Relaxed surfaces of BaSiN2 (Cmce)

Miller indices refer to the conventional cell with roughly a = 5.6 Å, b = 11.4 Å, c = 7.6 Å. A slab's termination, or an adsorbate's site, needn't be the most stable one. Unless it was free, the lattice is the bulk crystal's, which may come from another functional.

A (010) slab with N2 added as an adsorbate (Ba8N18Si8), relaxed in r2SCAN with the first 18 atoms held:
34
Lattice="5.6117 0 0 0 7.594 0 0 0 25.2741" pbc="T T F"
Ba 2.806 4.167 6.735
Ba 0 7.224 6.735
N 0 4.446 7.372
N 2.806 6.945 7.372
N 1.403 1.899 7.473
N 4.209 1.899 7.473
Si 2.806 1.031 7.944
Si 0 2.766 7.944
Si 0 4.873 9.098
Si 2.806 6.518 9.098
N 1.403 5.696 9.648
N 4.209 5.696 9.648
N 2.806 0.592 9.678
N 0 3.205 9.678
Ba 0 0.522 10.418
Ba 2.806 3.275 10.418
Ba 0 4.319 12.356
Ba 2.806 7.072 12.356
N 1.403 1.898 13.121
N 4.209 1.9 13.122
N 2.798 4.388 13.095
N 0.006 7.003 13.095
Si 0 1.079 13.676
Si 2.805 2.717 13.677
Si 2.797 4.824 14.824
Si 0.004 6.567 14.825
N 1.4 5.693 15.307
N 4.206 5.696 15.275
N 0 0.65 15.401
N 2.804 3.148 15.402
Ba 2.809 0.361 16.073
Ba 5.607 3.426 16.064
N 3.872 5.856 18.242
N 4.349 4.998 18.738

A (010) slab with NH3 added as an adsorbate (Ba8H3N17Si8), relaxed in r2SCAN with the first 18 atoms held:
36
Lattice="5.6117 0 0 0 7.594 0 0 0 25.2741" pbc="T T F"
Ba 2.806 4.167 6.735
Ba 0 7.224 6.735
N 0 4.446 7.372
N 2.806 6.945 7.372
N 1.403 1.899 7.473
N 4.209 1.899 7.473
Si 2.806 1.031 7.944
Si 0 2.766 7.944
Si 0 4.873 9.098
Si 2.806 6.518 9.098
N 1.403 5.696 9.648
N 4.209 5.696 9.648
N 2.806 0.592 9.678
N 0 3.205 9.678
Ba 0 0.522 10.418
Ba 2.806 3.275 10.418
Ba 0 4.319 12.356
Ba 2.806 7.072 12.356
N 1.403 1.902 13.119
N 4.205 1.893 13.128
N 2.805 4.395 13.096
N 0.011 7 13.099
Si 0.003 1.078 13.676
Si 2.804 2.725 13.675
Si 2.817 4.831 14.828
Si 0.008 6.565 14.829
N 1.423 5.715 15.319
N 4.22 5.695 15.301
N 0.004 0.648 15.402
N 2.806 3.152 15.399
Ba 2.83 0.401 16.034
Ba 5.603 3.404 16.085
H 1.35 5.491 17.286
N 1.185 5.117 18.246
H 2.092 4.944 18.664
H 0.727 5.836 18.792

A (010) slab with NH3 added as an adsorbate (Ba8H3N17Si8), relaxed in r2SCAN with the first 18 atoms held:
36
Lattice="5.6117 0 0 0 7.594 0 0 0 25.2741" pbc="T T F"
Ba 2.806 4.167 6.735
Ba 0 7.224 6.735
N 0 4.446 7.372
N 2.806 6.945 7.372
N 1.403 1.899 7.473
N 4.209 1.899 7.473
Si 2.806 1.031 7.944
Si 0 2.766 7.944
Si 0 4.873 9.098
Si 2.806 6.518 9.098
N 1.403 5.696 9.648
N 4.209 5.696 9.648
N 2.806 0.592 9.678
N 0 3.205 9.678
Ba 0 0.522 10.418
Ba 2.806 3.275 10.418
Ba 0 4.319 12.356
Ba 2.806 7.072 12.356
N 1.402 1.905 13.132
N 4.209 1.898 13.121
N 2.812 4.393 13.098
N 0.005 7.004 13.095
Si 5.611 1.08 13.674
Si 2.81 2.723 13.68
Si 2.818 4.83 14.832
Si 0.008 6.556 14.818
N 1.414 5.702 15.303
N 4.228 5.684 15.305
N 5.607 0.644 15.398
N 2.814 3.151 15.403
Ba 2.818 0.379 16.083
Ba 0.022 3.441 16.052
H 0.252 0.474 17.263
N 0.672 0.325 18.212
H 0.536 6.936 18.422
H 0.142 0.841 18.904
